Relaxed structures from a DFT study of the MnP-type NiSi(010) / 4 atomic planes of bcc Ta(110) / bcc W(110) junction

They can include metastable forms and reference structures, such as a clean host or a free molecule. Learned potentials proposed many of the starting structures, and made any amorphous part.

The stack (44 Ni, 44 Si, 44 Ta and 60 W atoms), relaxed in r2SCAN under constraints:
192
Lattice="5.5295 0 0 0 15.4288 0 0 0 45" pbc="T T F"
Si 4.949 1.614 6.5
Ni 2.761 2.492 6.5
Si 1.256 4.185 6.5
Ni 3.444 5.064 6.5
Si 4.949 6.756 6.5
Ni 2.761 7.635 6.5
Si 1.256 9.328 6.5
Ni 3.444 10.207 6.5
Si 4.949 11.899 6.5
Ni 2.761 12.778 6.5
Si 1.256 14.471 6.5
Ni 3.444 15.35 6.5
Ni 5.525 0 8.172
Si 2.184 0.879 8.172
Ni 0.68 2.571 8.172
Si 4.021 3.45 8.172
Ni 5.525 5.143 8.172
Si 2.184 6.022 8.172
Ni 0.68 7.714 8.172
Si 4.021 8.593 8.172
Ni 5.525 10.286 8.172
Si 2.184 11.165 8.172
Ni 0.68 12.857 8.172
Si 4.021 13.736 8.172
Si 4.949 1.614 9.845
Ni 2.761 2.492 9.845
Si 1.256 4.185 9.845
Ni 3.444 5.064 9.845
Si 4.949 6.756 9.845
Ni 2.761 7.635 9.845
Si 1.256 9.328 9.845
Ni 3.444 10.207 9.845
Si 4.949 11.899 9.845
Ni 2.761 12.778 9.845
Si 1.256 14.471 9.845
Ni 3.444 15.35 9.845
Ni 0.013 0.04 11.481
Si 2.224 0.923 11.519
Ni 0.695 2.606 11.517
Si 4.009 3.435 11.541
Ni 5.509 5.142 11.534
Si 2.142 6.02 11.498
Ni 0.652 7.71 11.539
Si 3.995 8.583 11.531
Ni 5.522 10.268 11.54
Si 2.181 11.122 11.522
Ni 0.692 12.838 11.516
Si 4.066 13.751 11.474
Si 1.334 14.519 13.05
Ni 3.38 5.072 13.137
Ni 2.796 12.786 13.09
Si 5.053 1.642 13.177
Ni 2.772 2.504 13.202
Ni 2.722 7.596 13.203
Si 1.195 9.249 13.245
Ni 3.42 10.206 13.228
Si 4.924 11.884 13.181
Ni 3.522 15.341 13.153
Si 1.159 4.108 13.298
Si 4.955 6.685 13.254
Ni 0.704 12.98 14.626
Si 4.166 8.57 14.671
Si 2.054 5.95 14.808
Ni 0.03 10.338 14.834
Ni 0.08 15.356 14.767
Si 2.211 11.454 14.863
Si 4.065 13.665 14.887
Si 2.217 0.451 14.956
Ni 0.961 2.412 15.044
Ni 5.415 5.087 15.003
Si 3.497 3.786 15.056
Ni 0.568 7.584 15.075
Ni 4.035 1.668 15.181
Ni 2.24 9.32 15.436
Ni 2.656 13.036 16.523
Si 1.39 4.004 16.726
Ni 3.15 5.354 16.678
Ni 5.169 11.993 16.688
Si 0.573 14.021 16.708
Ni 3.674 15.201 16.672
Si 0.097 1.027 16.878
Ni 4.815 3.276 16.932
Si 4.989 6.593 16.898
Si 2.048 7.486 16.928
Ni 4.188 8.802 16.958
Si 3.215 10.921 17.031
Si 2.702 1.874 17.055
Si 0.732 9.969 17.084
Ta 4.387 13.607 18.804
Ta 1.619 15.086 18.783
Ta 0.61 5.252 18.938
Ta 1.758 12.204 18.857
Ta 4.096 1.081 19.047
Ta 1.013 2.448 18.967
Ta 3.484 3.859 18.978
Ta 0.11 8.015 19.033
Ta 2.474 9.39 19.025
Ta 3.179 6.662 19.057
Ta 4.88 10.778 19.084
Ta 0.009 0.304 21.244
Ta 0.401 12.948 21.191
Ta 2.949 14.331 21.157
Ta 2.554 1.727 21.282
Ta 5.077 3.125 21.295
Ta 2.057 4.548 21.28
Ta 4.582 5.933 21.325
Ta 0.938 10.15 21.345
Ta 3.417 11.548 21.282
Ta 1.508 7.369 21.41
Ta 4.037 8.716 21.413
Ta 4.282 13.823 23.513
Ta 1.391 14.884 23.539
Ta 4.073 1.158 23.609
Ta 1.221 2.27 23.573
Ta 3.523 3.92 23.627
Ta 0.522 5.161 23.556
Ta 3.029 6.659 23.635
Ta 2.43 9.385 23.628
Ta 4.959 10.972 23.615
Ta 2.053 12.121 23.57
Ta 5.469 8.051 24.012
Ta 2.608 0.24 26.032
Ta 5.375 0.25 26.024
Ta 3.448 2.819 26.134
Ta 0.639 2.939 26.112
Ta 1.76 5.415 26.082
Ta 4.523 5.621 26.056
Ta 2.591 7.96 26.145
Ta 0.744 10.307 26.062
Ta 3.511 10.485 26.09
Ta 4.478 12.996 26.107
Ta 1.678 13.092 26.096
W 1.659 1.535 28.388
W 4.432 1.527 28.381
W 2.598 4.116 28.403
W 5.358 4.135 28.387
W 0.745 6.705 28.369
W 3.52 6.683 28.423
W 1.692 9.235 28.419
W 4.469 9.205 28.365
W 2.595 11.8 28.391
W 5.367 11.783 28.382
W 0.765 14.385 28.366
W 3.531 14.379 28.378
W 2.598 0.241 30.613
W 5.362 0.242 30.615
W 0.753 2.814 30.612
W 3.52 2.818 30.619
W 1.675 5.391 30.624
W 4.446 5.391 30.628
W 2.605 7.958 30.631
W 5.369 7.959 30.627
W 0.756 10.526 30.625
W 3.527 10.525 30.621
W 1.68 13.098 30.613
W 4.446 13.102 30.606
W 1.679 1.525 32.85
W 4.444 1.528 32.847
W 0.754 14.384 32.846
W 2.599 4.097 32.853
W 5.366 4.097 32.855
W 0.758 6.673 32.856
W 3.522 6.668 32.86
W 1.679 9.247 32.859
W 4.442 9.242 32.855
W 2.601 11.817 32.85
W 5.363 11.817 32.853
W 3.519 14.386 32.85
W 2.599 0.242 35.097
W 5.364 0.242 35.097
W 0.756 2.813 35.097
W 3.521 2.813 35.097
W 1.677 5.385 35.097
W 4.442 5.385 35.097
W 2.599 7.956 35.097
W 5.364 7.956 35.097
W 0.756 10.528 35.097
W 3.521 10.528 35.097
W 1.677 13.099 35.097
W 4.442 13.099 35.097
W 1.677 1.528 37.337
W 4.442 1.528 37.337
W 2.599 4.099 37.337
W 5.364 4.099 37.337
W 0.756 6.671 37.337
W 3.521 6.671 37.337
W 1.677 9.242 37.337
W 4.442 9.242 37.337
W 2.599 11.813 37.337
W 5.364 11.813 37.337
W 0.756 14.385 37.337
W 3.521 14.385 37.337

The stack (44 Ni, 44 Si, 44 Ta and 60 W atoms), relaxed in r2SCAN under constraints:
192
Lattice="5.5295 0 0 0 15.4288 0 0 0 45" pbc="T T F"
Si 4.949 1.614 6.5
Ni 2.761 2.492 6.5
Si 1.256 4.185 6.5
Ni 3.444 5.064 6.5
Si 4.949 6.756 6.5
Ni 2.761 7.635 6.5
Si 1.256 9.328 6.5
Ni 3.444 10.207 6.5
Si 4.949 11.899 6.5
Ni 2.761 12.778 6.5
Si 1.256 14.471 6.5
Ni 3.444 15.35 6.5
Ni 5.525 0 8.172
Si 2.184 0.879 8.172
Ni 0.68 2.571 8.172
Si 4.021 3.45 8.172
Ni 5.525 5.143 8.172
Si 2.184 6.022 8.172
Ni 0.68 7.714 8.172
Si 4.021 8.593 8.172
Ni 5.525 10.286 8.172
Si 2.184 11.165 8.172
Ni 0.68 12.857 8.172
Si 4.021 13.736 8.172
Si 4.949 1.614 9.845
Ni 2.761 2.492 9.845
Si 1.256 4.185 9.845
Ni 3.444 5.064 9.845
Si 4.949 6.756 9.845
Ni 2.761 7.635 9.845
Si 1.256 9.328 9.845
Ni 3.444 10.207 9.845
Si 4.949 11.899 9.845
Ni 2.761 12.778 9.845
Si 1.256 14.471 9.845
Ni 3.444 15.35 9.845
Ni 0.012 0.024 11.488
Si 2.185 0.89 11.494
Ni 0.69 2.59 11.508
Si 4.036 3.447 11.5
Ni 5.517 5.153 11.508
Si 2.168 6.025 11.511
Ni 0.671 7.724 11.525
Si 4.01 8.612 11.519
Si 2.187 11.131 11.537
Ni 0.674 12.844 11.527
Si 4.053 13.731 11.481
Ni 5.529 10.286 11.552
Ni 2.743 12.78 13.113
Ni 3.511 15.341 13.104
Si 5.018 1.614 13.232
Ni 2.798 2.506 13.167
Si 1.212 4.143 13.197
Ni 3.412 5.054 13.159
Si 4.978 6.729 13.221
Ni 2.754 7.621 13.17
Si 4.919 11.906 13.224
Si 1.281 14.529 13.158
Si 1.219 9.259 13.25
Ni 3.426 10.229 13.266
Si 2.32 0.88 14.731
Si 2.038 5.943 14.725
Si 4.22 8.566 14.651
Ni 0.617 13.006 14.731
Ni 5.451 5.157 14.809
Si 3.949 13.688 14.82
Ni 0.147 0.058 14.905
Ni 0.755 2.58 14.901
Si 3.998 3.436 14.869
Ni 0.081 10.329 14.859
Si 2.189 11.5 15.006
Ni 0.588 7.583 15.181
Ni 2.332 9.321 15.431
Ni 3.321 5.294 16.342
Ni 3.675 15.235 16.38
Ni 2.917 2.266 16.592
Si 5.068 1.55 16.678
Ni 2.478 13.027 16.667
Si 2.2 7.381 16.849
Si 0.115 14.042 16.783
Ni 5.045 3.773 16.92
Si 5.218 6.251 16.947
Ni 0.174 11.805 16.904
Si 1.661 0.418 16.999
Si 1.671 4.044 16.977
Ni 4.267 8.546 16.967
Si 3.538 10.921 17.037
Si 0.813 9.608 17.115
Ta 3.841 0.644 18.908
Ta 0.93 2.071 18.861
Ta 4.305 13.174 18.886
Ta 3.481 3.47 18.979
Ta 3.157 6.255 18.965
Ta 2.585 9.024 19.032
Ta 1.906 11.709 19.001
Ta 1.402 14.439 19.043
Ta 0.544 4.896 19.149
Ta 0.156 7.661 19.061
Ta 4.988 10.412 19.16
Ta 2.467 1.313 21.227
Ta 5.439 15.346 21.248
Ta 5.006 2.718 21.262
Ta 2.02 4.122 21.341
Ta 0.402 12.54 21.296
Ta 2.94 13.919 21.277
Ta 4.551 5.533 21.366
Ta 1.53 6.931 21.428
Ta 4.086 8.304 21.441
Ta 1.024 9.713 21.411
Ta 3.467 11.122 21.378
Ta 4.046 0.782 23.574
Ta 1.151 1.807 23.557
Ta 3.377 3.534 23.624
Ta 5.028 10.522 23.641
Ta 4.276 13.425 23.596
Ta 1.401 14.471 23.613
Ta 0.49 4.661 23.651
Ta 3.075 6.279 23.656
Ta 2.523 8.998 23.678
Ta 2.047 11.731 23.675
Ta 0.058 7.614 24.03
Ta 3.798 2.548 26.132
Ta 1 2.645 26.145
Ta 1.966 5.158 26.121
Ta 4.73 5.342 26.095
Ta 0.959 10.01 26.105
Ta 3.724 10.216 26.135
Ta 0.081 15.391 26.053
Ta 2.846 15.396 26.063
Ta 2.874 7.679 26.187
Ta 4.788 12.7 26.151
Ta 1.985 12.816 26.174
W 1.937 1.26 28.412
W 4.704 1.253 28.4
W 2.877 3.839 28.427
W 0.103 3.856 28.418
W 1.002 6.431 28.401
W 4.725 8.931 28.411
W 0.104 11.504 28.426
W 2.863 11.522 28.442
W 1.033 14.112 28.413
W 3.804 14.104 28.421
W 3.778 6.401 28.457
W 1.948 8.955 28.466
W 1.023 2.536 30.641
W 3.789 2.539 30.648
W 4.713 12.824 30.648
W 0.106 15.396 30.649
W 2.87 15.396 30.647
W 1.943 5.112 30.658
W 4.714 5.11 30.662
W 0.1 7.677 30.665
W 2.865 7.678 30.669
W 1.021 10.247 30.667
W 3.792 10.248 30.663
W 1.946 12.821 30.655
W 1.949 1.251 32.885
W 4.714 1.254 32.881
W 0.106 3.82 32.889
W 2.868 3.82 32.886
W 1.026 6.395 32.892
W 3.79 6.39 32.896
W 1.946 8.97 32.897
W 4.709 8.965 32.893
W 0.101 11.542 32.892
W 2.869 11.542 32.889
W 1.024 14.111 32.882
W 3.789 14.113 32.886
W 1.025 2.539 35.133
W 3.789 2.539 35.133
W 1.946 5.111 35.133
W 4.711 5.111 35.133
W 0.103 7.682 35.133
W 2.868 7.682 35.133
W 1.025 10.254 35.133
W 3.789 10.254 35.133
W 1.946 12.825 35.133
W 4.711 12.825 35.133
W 0.103 15.396 35.133
W 2.868 15.396 35.133
W 1.946 1.253 37.372
W 4.711 1.253 37.372
W 0.103 3.825 37.372
W 2.868 3.825 37.372
W 1.025 6.396 37.372
W 3.789 6.396 37.372
W 1.946 8.968 37.372
W 4.711 8.968 37.372
W 0.103 11.539 37.372
W 2.868 11.539 37.372
W 1.025 14.111 37.372
W 3.789 14.111 37.372

The stack (42 Ni, 42 Si, 44 Ta and 60 W atoms), relaxed in r2SCAN under constraints:
188
Lattice="5.5295 0 0 0 15.4288 0 0 0 45" pbc="T T F"
Si 4.949 1.614 6.5
Ni 2.761 2.492 6.5
Si 1.256 4.185 6.5
Ni 3.444 5.064 6.5
Si 4.949 6.756 6.5
Ni 2.761 7.635 6.5
Si 1.256 9.328 6.5
Ni 3.444 10.207 6.5
Si 4.949 11.899 6.5
Ni 2.761 12.778 6.5
Si 1.256 14.471 6.5
Ni 3.444 15.35 6.5
Ni 5.525 0 8.172
Si 2.184 0.879 8.172
Ni 0.68 2.571 8.172
Si 4.021 3.45 8.172
Ni 5.525 5.143 8.172
Si 2.184 6.022 8.172
Ni 0.68 7.714 8.172
Si 4.021 8.593 8.172
Ni 5.525 10.286 8.172
Si 2.184 11.165 8.172
Ni 0.68 12.857 8.172
Si 4.021 13.736 8.172
Si 4.949 1.614 9.845
Ni 2.761 2.492 9.845
Si 1.256 4.185 9.845
Ni 3.444 5.064 9.845
Si 4.949 6.756 9.845
Ni 2.761 7.635 9.845
Si 1.256 9.328 9.845
Ni 3.444 10.207 9.845
Si 4.949 11.899 9.845
Ni 2.761 12.778 9.845
Si 1.256 14.471 9.845
Ni 3.444 15.35 9.845
Ni 0.011 -0.001 11.55
Ni 0.67 2.55 11.549
Si 4.012 3.421 11.528
Ni 5.514 5.112 11.495
Si 2.165 5.983 11.491
Ni 0.698 7.711 11.468
Si 4.064 8.599 11.456
Ni 0.003 10.324 11.484
Si 2.175 11.205 11.487
Ni 0.677 12.889 11.524
Si 4.015 13.754 11.538
Si 2.204 0.859 11.564
Si 4.911 6.741 13.076
Ni 2.752 7.619 13.06
Si 1.31 9.34 13.082
Ni 3.482 10.226 13.075
Ni 2.754 2.497 13.213
Si 1.252 4.213 13.201
Ni 3.432 5.054 13.17
Si 4.982 11.925 13.221
Ni 2.787 12.767 13.211
Si 4.962 1.578 13.27
Si 1.231 14.449 13.285
Ni 3.44 15.334 13.286
Ni 0.631 7.735 14.66
Si 3.982 8.606 14.687
Ni 0.062 10.207 14.723
Ni 0.007 5.25 14.825
Si 2.189 6.161 14.835
Si 2.154 0.934 14.932
Ni 0.663 2.664 14.871
Si 4.034 3.508 14.861
Si 2.309 11.018 14.892
Ni 0.775 12.724 14.897
Si 3.976 13.671 14.95
Ni 0.055 15.4 15.026
Si 1.438 8.99 16.348
Ni 3.479 5.192 16.358
Si 4.708 7.051 16.402
Ni 3.536 0.084 16.487
Ni 2.689 2.632 16.485
Ni 3.583 9.885 16.515
Si 4.938 1.825 16.596
Si 1.252 4.438 16.562
Si 1.633 14.286 16.555
Ni 2.782 12.355 16.68
Si 0.156 11.219 16.752
Ni 5.05 13.53 16.894
Ta 2.484 7.291 18.335
Ta 4.979 8.716 18.545
Ta 0.652 0.221 18.616
Ta 5.429 5.807 18.569
Ta 1.858 10.139 18.629
Ta 0.442 3.016 18.709
Ta 2.897 4.458 18.682
Ta 3.328 1.637 18.766
Ta 4.216 11.535 18.799
Ta 1.178 12.86 18.832
Ta 3.614 14.276 18.798
Ta 3.868 6.585 20.804
Ta 0.867 7.96 20.834
Ta 1.361 5.197 20.932
Ta 3.356 9.355 20.92
Ta 4.815 0.943 21.014
Ta 1.826 2.384 21.026
Ta 4.386 3.776 20.971
Ta 0.306 10.748 21.028
Ta 2.772 12.174 21.092
Ta 5.261 13.582 21.092
Ta 2.227 15.002 21.051
Ta 2.831 4.501 23.245
Ta 5.355 5.882 23.228
Ta 2.352 7.261 23.173
Ta 4.832 8.644 23.205
Ta 3.352 1.691 23.312
Ta 0.334 3.091 23.276
Ta 1.79 10.031 23.29
Ta 0.785 0.261 23.355
Ta 4.329 11.446 23.362
Ta 1.308 12.85 23.354
Ta 3.779 14.289 23.354
Ta 1.897 2.47 25.594
Ta 4.391 3.7 25.618
Ta 1.263 5.284 25.64
Ta 3.915 6.462 25.625
Ta 0.75 8.035 25.6
Ta 3.231 9.252 25.563
Ta 2.934 12.115 25.647
Ta 2.202 15.031 25.647
Ta 4.869 0.924 25.717
Ta 0.264 10.782 25.714
Ta 5.334 13.565 25.679
W 3.901 1.972 28.042
W 2.179 4.504 28.027
W 2.981 7.161 28.024
W 1.254 9.69 28.037
W 4.012 9.694 28.044
W 1.149 1.956 28.059
W 4.888 4.578 28.078
W 0.275 7.082 28.071
W 4.851 12.238 28.095
W 2.032 12.305 28.092
W 3.119 14.78 28.089
W 0.298 14.85 28.096
W 2.123 0.686 30.322
W 4.882 0.688 30.315
W 0.277 3.255 30.308
W 3.037 3.253 30.291
W 1.207 5.828 30.295
W 3.954 5.826 30.296
W 2.123 8.4 30.287
W 4.883 8.399 30.303
W 0.276 10.964 30.313
W 3.037 10.966 30.32
W 1.198 13.539 30.325
W 3.959 13.541 30.323
W 1.198 1.972 32.535
W 3.963 1.972 32.542
W 2.121 4.542 32.536
W 4.886 4.539 32.529
W 0.276 7.111 32.529
W 3.041 7.108 32.534
W 1.198 9.676 32.541
W 3.963 9.677 32.534
W 2.119 12.249 32.541
W 4.885 12.251 32.545
W 0.275 14.825 32.545
W 3.042 14.827 32.542
W 2.121 0.68 34.78
W 4.885 0.68 34.78
W 0.278 3.251 34.78
W 3.042 3.251 34.78
W 1.199 5.822 34.78
W 3.964 5.822 34.78
W 2.121 8.394 34.78
W 4.885 8.394 34.78
W 0.278 10.965 34.78
W 3.042 10.965 34.78
W 1.199 13.537 34.78
W 3.964 13.537 34.78
W 1.199 1.965 37.02
W 3.964 1.965 37.02
W 2.121 4.537 37.02
W 4.885 4.537 37.02
W 0.278 7.108 37.02
W 3.042 7.108 37.02
W 1.199 9.68 37.02
W 3.964 9.68 37.02
W 2.121 12.251 37.02
W 4.885 12.251 37.02
W 0.278 14.823 37.02
W 3.042 14.823 37.02

One of the parted halves (42 Ni and 42 Si atoms), relaxed in r2SCAN with the first 36 atoms held:
84
Lattice="5.5295 0 0 0 15.4288 0 0 0 45" pbc="T T F"
Si 4.949 1.614 6.5
Ni 2.761 2.492 6.5
Si 1.256 4.185 6.5
Ni 3.444 5.064 6.5
Si 4.949 6.756 6.5
Ni 2.761 7.635 6.5
Si 1.256 9.328 6.5
Ni 3.444 10.207 6.5
Si 4.949 11.899 6.5
Ni 2.761 12.778 6.5
Si 1.256 14.471 6.5
Ni 3.444 15.35 6.5
Ni 5.525 0 8.172
Si 2.184 0.879 8.172
Ni 0.68 2.571 8.172
Si 4.021 3.45 8.172
Ni 5.525 5.143 8.172
Si 2.184 6.022 8.172
Ni 0.68 7.714 8.172
Si 4.021 8.593 8.172
Ni 5.525 10.286 8.172
Si 2.184 11.165 8.172
Ni 0.68 12.857 8.172
Si 4.021 13.736 8.172
Si 4.949 1.614 9.845
Ni 2.761 2.492 9.845
Si 1.256 4.185 9.845
Ni 3.444 5.064 9.845
Si 4.949 6.756 9.845
Ni 2.761 7.635 9.845
Si 1.256 9.328 9.845
Ni 3.444 10.207 9.845
Si 4.949 11.899 9.845
Ni 2.761 12.778 9.845
Si 1.256 14.471 9.845
Ni 3.444 15.35 9.845
Ni 5.528 0.009 11.514
Si 2.173 0.877 11.502
Ni 0.677 2.581 11.514
Si 4.032 3.45 11.502
Ni 5.528 5.152 11.514
Si 2.174 6.021 11.502
Ni 0.677 7.723 11.515
Si 4.031 8.593 11.502
Ni 5.528 10.294 11.514
Si 2.173 11.163 11.502
Ni 0.677 12.867 11.514
Si 4.032 13.736 11.502
Si 4.94 1.617 13.188
Ni 2.76 2.491 13.151
Si 1.267 4.19 13.187
Ni 3.446 5.064 13.152
Si 4.94 6.761 13.189
Ni 2.761 7.635 13.153
Si 1.266 9.332 13.188
Ni 3.446 10.207 13.152
Si 4.94 11.903 13.188
Ni 2.76 12.778 13.151
Si 1.266 14.476 13.188
Ni 3.446 15.349 13.152
Ni 0.008 -0.001 14.839
Si 2.183 0.896 14.847
Ni 0.669 2.57 14.837
Si 4.022 3.466 14.846
Ni 0.008 5.141 14.838
Si 2.183 6.037 14.848
Ni 0.67 7.713 14.839
Si 4.023 8.611 14.848
Ni 0.009 10.286 14.839
Si 2.184 11.182 14.847
Ni 0.67 12.856 14.837
Si 4.022 13.752 14.847
Si 4.871 1.636 16.45
Ni 2.763 2.467 16.379
Ni 3.443 5.037 16.379
Si 4.871 6.776 16.448
Ni 2.763 7.61 16.378
Si 1.338 9.351 16.45
Ni 3.445 10.184 16.378
Ni 2.763 12.753 16.38
Ni 3.444 15.324 16.377
Si 1.334 4.206 16.453
Si 4.873 11.924 16.452
Si 1.335 14.492 16.451

One of the parted halves (44 Ta and 60 W atoms), relaxed in r2SCAN with the first 24 atoms held:
104
Lattice="5.5295 0 0 0 15.4288 0 0 0 45" pbc="T T F"
W 0.186 0.948 34.962
W 2.95 0.948 34.962
W 1.107 3.519 34.962
W 3.872 3.519 34.962
W 2.029 6.091 34.962
W 4.793 6.091 34.962
W 0.186 8.662 34.962
W 2.95 8.662 34.962
W 1.107 11.233 34.962
W 3.872 11.233 34.962
W 2.029 13.805 34.962
W 4.793 13.805 34.962
W 2.029 2.233 37.201
W 4.793 2.233 37.201
W 0.186 4.805 37.201
W 2.95 4.805 37.201
W 1.107 7.376 37.201
W 3.872 7.376 37.201
W 2.029 9.948 37.201
W 4.793 9.948 37.201
W 0.186 12.519 37.201
W 2.95 12.519 37.201
W 1.107 15.091 37.201
W 3.872 15.091 37.201
Ta 4.337 0.927 18.912
Ta 1.316 2.327 18.898
Ta 3.834 3.739 18.927
Ta 0.823 5.14 18.915
Ta 3.316 6.543 18.931
Ta 0.306 7.932 18.931
Ta 2.832 9.352 18.934
Ta 5.355 10.74 18.932
Ta 2.316 12.144 18.918
Ta 4.833 13.543 18.928
Ta 1.824 14.957 18.899
Ta 0.314 0.231 21.135
Ta 2.827 1.624 21.134
Ta 5.337 3.03 21.138
Ta 3.333 14.254 21.138
Ta 2.32 4.432 21.154
Ta 4.835 5.839 21.153
Ta 1.82 7.24 21.166
Ta 4.334 8.641 21.159
Ta 1.319 10.042 21.169
Ta 3.834 11.444 21.154
Ta 0.82 12.852 21.156
Ta 1.337 2.325 23.443
Ta 1.806 14.962 23.442
Ta 4.336 0.927 23.475
Ta 3.816 3.727 23.457
Ta 0.775 5.124 23.475
Ta 3.332 6.538 23.501
Ta 0.329 7.93 23.477
Ta 2.81 9.351 23.479
Ta 5.334 10.743 23.504
Ta 2.363 12.159 23.48
Ta 4.855 13.557 23.458
Ta 0.242 0.315 25.827
Ta 2.895 1.539 25.832
Ta 5.291 3.097 25.801
Ta 2.232 4.347 25.762
Ta 1.931 7.205 25.799
Ta 4.332 8.645 25.834
Ta 1.207 10.07 25.795
Ta 0.917 12.931 25.759
Ta 3.382 14.191 25.804
Ta 4.797 5.871 25.878
Ta 3.869 11.419 25.881
W 1.969 2.276 28.218
W 0.242 4.805 28.219
W 3.001 4.815 28.234
W 0.128 12.514 28.233
W 2.894 12.517 28.222
W 1.167 15.046 28.22
W 4.79 2.197 28.262
W 1.027 7.424 28.256
W 3.846 7.355 28.262
W 2.109 9.902 28.257
W 4.821 9.967 28.26
W 3.874 15.125 28.263
W 0.194 0.949 30.484
W 2.942 0.947 30.483
W 1.11 3.523 30.473
W 3.87 3.521 30.489
W 2.025 6.089 30.497
W 4.795 6.088 30.49
W 0.187 8.661 30.495
W 2.948 8.663 30.495
W 1.11 11.234 30.498
W 3.87 11.236 30.491
W 2.025 13.801 30.474
W 4.795 13.802 30.489
W 2.028 2.232 32.718
W 4.792 2.234 32.712
W 0.185 4.802 32.722
W 2.951 4.802 32.715
W 1.107 7.374 32.719
W 3.873 7.376 32.722
W 2.029 9.95 32.719
W 4.792 9.948 32.723
W 0.185 12.522 32.715
W 2.951 12.522 32.722
W 1.108 15.092 32.718
W 3.873 15.09 32.713

One of the parted halves (43 Ni, 43 Si and 44 Ta atoms), relaxed in r2SCAN with the first 36 atoms held:
130
Lattice="5.5295 0 0 0 15.4288 0 0 0 45" pbc="T T F"
Si 4.949 1.614 6.5
Ni 2.761 2.492 6.5
Si 1.256 4.185 6.5
Ni 3.444 5.064 6.5
Si 4.949 6.756 6.5
Ni 2.761 7.635 6.5
Si 1.256 9.328 6.5
Ni 3.444 10.207 6.5
Si 4.949 11.899 6.5
Ni 2.761 12.778 6.5
Si 1.256 14.471 6.5
Ni 3.444 15.35 6.5
Ni 5.525 0 8.172
Si 2.184 0.879 8.172
Ni 0.68 2.571 8.172
Si 4.021 3.45 8.172
Ni 5.525 5.143 8.172
Si 2.184 6.022 8.172
Ni 0.68 7.714 8.172
Si 4.021 8.593 8.172
Ni 5.525 10.286 8.172
Si 2.184 11.165 8.172
Ni 0.68 12.857 8.172
Si 4.021 13.736 8.172
Si 4.949 1.614 9.845
Ni 2.761 2.492 9.845
Si 1.256 4.185 9.845
Ni 3.444 5.064 9.845
Si 4.949 6.756 9.845
Ni 2.761 7.635 9.845
Si 1.256 9.328 9.845
Ni 3.444 10.207 9.845
Si 4.949 11.899 9.845
Ni 2.761 12.778 9.845
Si 1.256 14.471 9.845
Ni 3.444 15.35 9.845
Ni 0.02 0.036 11.472
Si 2.175 0.927 11.471
Ni 0.676 2.618 11.511
Si 4.025 3.487 11.513
Ni 5.529 5.163 11.544
Si 2.186 6.008 11.544
Si 3.987 8.576 11.541
Ni 5.502 10.253 11.503
Si 2.167 11.1 11.512
Ni 0.691 12.832 11.528
Si 4.08 13.725 11.456
Ni 0.645 7.7 11.553
Ni 2.786 12.749 13.042
Ni 3.523 15.371 13.04
Si 1.363 14.524 13.075
Si 4.967 1.668 13.197
Ni 2.774 2.535 13.162
Ni 2.701 7.611 13.196
Si 4.926 11.807 13.162
Si 1.216 4.21 13.267
Ni 3.416 5.05 13.27
Si 4.935 6.719 13.288
Si 1.18 9.311 13.251
Ni 3.364 10.18 13.26
Ni 0.732 12.946 14.553
Si 4.086 13.712 14.635
Si 2.282 0.851 14.702
Ni 0.06 15.416 14.727
Ni 0.761 2.516 14.854
Ni 0.578 7.739 14.943
Si 3.891 8.569 14.856
Ni 5.468 10.294 14.888
Si 2.208 11.295 14.925
Si 3.932 3.382 14.966
Ni 0.029 5.101 15.04
Si 2.138 6.037 14.96
Ni 2.752 13.141 16.381
Ni 3.493 5.154 16.541
Ni 2.53 7.616 16.596
Si 0.663 14.035 16.556
Si 3.749 15.193 16.573
Si 0.466 1.075 16.74
Ni 2.735 1.895 16.67
Si 1.63 3.913 16.654
Si 5.016 6.772 16.741
Ni 0.728 11.746 16.734
Si 1.236 9.479 16.823
Ni 5.022 3.199 16.911
Ni 4.553 9.011 16.929
Si 4.004 11.309 16.866
Ta 4.744 13.55 18.647
Ta 1.832 15.025 18.641
Ta 0.657 5.203 18.748
Ta 4.265 1.074 18.802
Ta 2.309 12.139 18.839
Ta 1.188 2.411 18.905
Ta 3.602 3.816 18.865
Ta 3.333 6.632 18.877
Ta 0.432 7.949 18.943
Ta 2.894 9.391 18.902
Ta 5.4 10.717 18.97
Ta 3.274 14.307 21.041
Ta 0.266 0.261 21.08
Ta 2.773 1.689 21.135
Ta 0.769 12.904 21.086
Ta 5.246 3.091 21.182
Ta 2.226 4.499 21.163
Ta 4.801 5.885 21.154
Ta 1.823 7.29 21.223
Ta 4.351 8.698 21.212
Ta 1.372 10.097 21.235
Ta 3.822 11.522 21.185
Ta 4.288 0.974 23.433
Ta 4.809 13.619 23.42
Ta 1.782 15.013 23.405
Ta 1.268 2.374 23.473
Ta 3.776 3.781 23.487
Ta 0.771 5.182 23.502
Ta 3.304 6.593 23.505
Ta 0.298 8.004 23.535
Ta 2.819 9.411 23.547
Ta 5.325 10.816 23.513
Ta 2.299 12.226 23.462
Ta 0.265 0.273 25.663
Ta 2.78 1.67 25.694
Ta 5.298 3.074 25.704
Ta 2.287 4.462 25.723
Ta 4.786 5.887 25.727
Ta 1.799 7.287 25.736
Ta 1.299 10.126 25.745
Ta 3.812 11.535 25.716
Ta 0.797 12.93 25.686
Ta 3.293 14.325 25.666
Ta 4.322 8.715 25.751
